Relaxed surfaces of TiCdAu2 (Fm-3m)

Miller indices refer to the conventional cell with roughly a = 6.5 Å. A slab's termination, or an adsorbate's site, needn't be the most stable one. Unless it was free, the lattice is the bulk crystal's, which may come from another functional.

A (111) slab (16 Au, 8 Cd and 8 Ti atoms), relaxed in PBEsol:
32
Lattice="4.6017 0 0 0 7.9703 0 0 0 29.729" pbc="T T F"
Cd 0 2.541 7.512
Au 2.301 1.174 8.369
Au 0 5.181 8.482
Ti 2.301 3.806 9.089
Ti 0 7.901 9.357
Au 2.301 6.5 9.562
Au 0 2.602 10.364
Cd 2.301 1.063 11.102
Cd 0 5.385 11.209
Au 2.301 3.858 11.827
Au 0 7.956 12.264
Ti 2.301 6.501 12.868
Ti 0 2.668 13.037
Au 2.301 1.161 13.877
Au 0 5.426 14.068
Cd 2.301 3.877 14.624
Cd 0 0.108 15.105
Au 2.301 6.529 15.661
Au 0 2.824 15.852
Ti 2.301 1.318 16.692
Ti 0 5.454 16.861
Au 2.301 3.999 17.465
Au 0 0.128 17.902
Cd 2.301 6.57 18.52
Cd 0 2.922 18.627
Au 2.301 1.383 19.365
Au 0 5.456 20.167
Ti 2.301 4.055 20.372
Ti 0 0.179 20.64
Au 2.301 6.775 21.247
Au 0 2.811 21.36
Cd 2.301 1.444 22.217

A (111) slab (8 Au, 4 Cd and 4 Ti atoms), relaxed in PBEsol with the first 6 atoms held:
16
Lattice="4.6017 0 0 -2.3008 3.9852 0 0 0 28.7897" pbc="T T F"
Au 0 0 12.047
Ti 0 2.657 12.986
Au 2.301 1.328 13.925
Cd 0 0 14.865
Au 0 2.657 15.804
Ti 2.301 1.328 16.743
Cd 0 2.657 7.422
Au 2.301 1.328 8.359
Ti 0 0 9.123
Au 0 2.657 10.221
Cd 2.301 1.328 11.132
Au 0 0 17.636
Cd 0 2.657 18.546
Au 2.301 1.328 20.227
Ti 0 0 20.303
Au 0 2.657 21.222

A (110) slab (14 Au, 7 Cd and 7 Ti atoms), relaxed in PBEsol:
28
Lattice="4.6017 0 0 0 6.5078 0 0 0 28.505" pbc="T T F"
Cd 0 3.254 7.193
Au 2.301 1.499 7.407
Au 2.301 5.008 7.407
Ti 0 0 7.503
Ti 2.301 3.254 9.537
Au 0 1.682 9.619
Au 0 4.826 9.619
Cd 2.301 0 9.775
Ti 0 0 11.919
Au 2.301 1.661 11.98
Cd 0 3.254 11.959
Au 2.301 4.847 11.98
Cd 2.301 0 14.253
Au 0 1.607 14.253
Ti 2.301 3.254 14.253
Au 0 4.901 14.253
Au 2.301 1.661 16.525
Cd 0 3.254 16.546
Au 2.301 4.847 16.525
Ti 0 0 16.586
Cd 2.301 0 18.73
Au 0 1.682 18.886
Au 0 4.826 18.886
Ti 2.301 3.254 18.968
Ti 0 0 21.002
Au 2.301 1.499 21.098
Au 2.301 5.008 21.098
Cd 0 3.254 21.312

A (331) slab (28 Au, 14 Cd and 14 Ti atoms), relaxed in PBEsol with the first 22 atoms held:
56
Lattice="9.2034 0 0 2.3008 10.0291 0 0 0 25.1509" pbc="T T F"
Au 2.301 8.973 10.709
Au 6.903 8.973 10.709
Ti 4.602 7.39 11.082
Ti 9.203 7.39 11.082
Au 2.301 5.806 11.456
Au 6.903 5.806 11.456
Cd 4.602 4.223 11.829
Cd 9.203 4.223 11.829
Au 2.301 2.639 12.202
Au 6.903 2.639 12.202
Ti 4.602 1.056 12.575
Ti 9.203 1.056 12.575
Au 4.602 9.501 12.949
Au 9.203 9.501 12.949
Cd 2.301 7.918 13.322
Cd 6.903 7.918 13.322
Au 4.602 6.334 13.695
Au 9.203 6.334 13.695
Ti 2.301 4.751 14.068
Ti 6.903 4.751 14.068
Au 4.602 3.167 14.442
Au 9.203 3.167 14.442
Cd 4.6 3.088 7.487
Au 2.319 1.467 7.856
Au 6.884 1.469 7.858
Ti 4.598 0.094 8.247
Ti 0.004 0.005 8.272
Au 4.622 8.549 8.546
Au 9.186 8.559 8.553
Cd 2.277 6.856 8.748
Cd 6.926 6.854 8.735
Au 4.599 5.344 9.196
Au 9.204 2.443 9.273
Au 9.203 5.267 9.285
Ti 2.375 3.702 9.556
Ti 6.831 3.71 9.557
Au 4.605 2.029 10.12
Cd 2.173 0.598 10.428
Cd 7.034 0.603 10.429
Cd 2.429 1.513 14.723
Cd 6.771 1.508 14.722
Au 9.2 0.082 15.03
Ti 4.528 8.438 15.595
Ti 9.275 8.43 15.594
Au 6.902 6.873 15.866
Au 6.902 9.697 15.878
Au 2.303 6.796 15.954
Cd 4.625 5.285 16.403
Cd 9.18 5.287 16.416
Au 2.281 3.592 16.605
Au 6.919 3.582 16.598
Ti 9.207 2.018 16.904
Ti 4.598 2.106 16.878
Au 2.283 0.645 17.295
Au 6.921 0.642 17.293
Cd 2.302 9.052 17.664

A (211) slab (16 Au, 8 Cd and 8 Ti atoms), relaxed in PBEsol with the first 16 atoms held:
32
Lattice="4.6017 0 0 0 11.2718 0 0 0 23.9987" pbc="T T F"
Au 0 0.939 10.007
Ti 0 3.757 10.007
Au 0 6.575 10.007
Cd 0 9.393 10.007
Ti 2.301 0 11.335
Au 2.301 2.818 11.335
Cd 2.301 5.636 11.335
Au 2.301 8.454 11.335
Cd 0 1.879 12.664
Au 0 4.697 12.664
Ti 0 7.515 12.664
Au 0 10.332 12.664
Au 2.301 0.939 13.992
Ti 2.301 3.757 13.992
Au 2.301 6.575 13.992
Cd 2.301 9.393 13.992
Cd 0 5.565 7.344
Au 0 2.77 7.549
Au 0 8.327 7.509
Ti 0 11.141 7.64
Au 2.301 9.941 8.1
Cd 2.301 1.523 8.417
Ti 2.301 7.297 8.631
Au 2.301 4.446 8.677
Au 0 3.068 15.322
Ti 0 0.217 15.368
Cd 0 5.991 15.581
Au 0 8.845 15.898
Au 2.301 4.744 16.45
Ti 2.301 7.646 16.359
Au 2.301 10.459 16.49
Cd 2.301 1.95 16.654
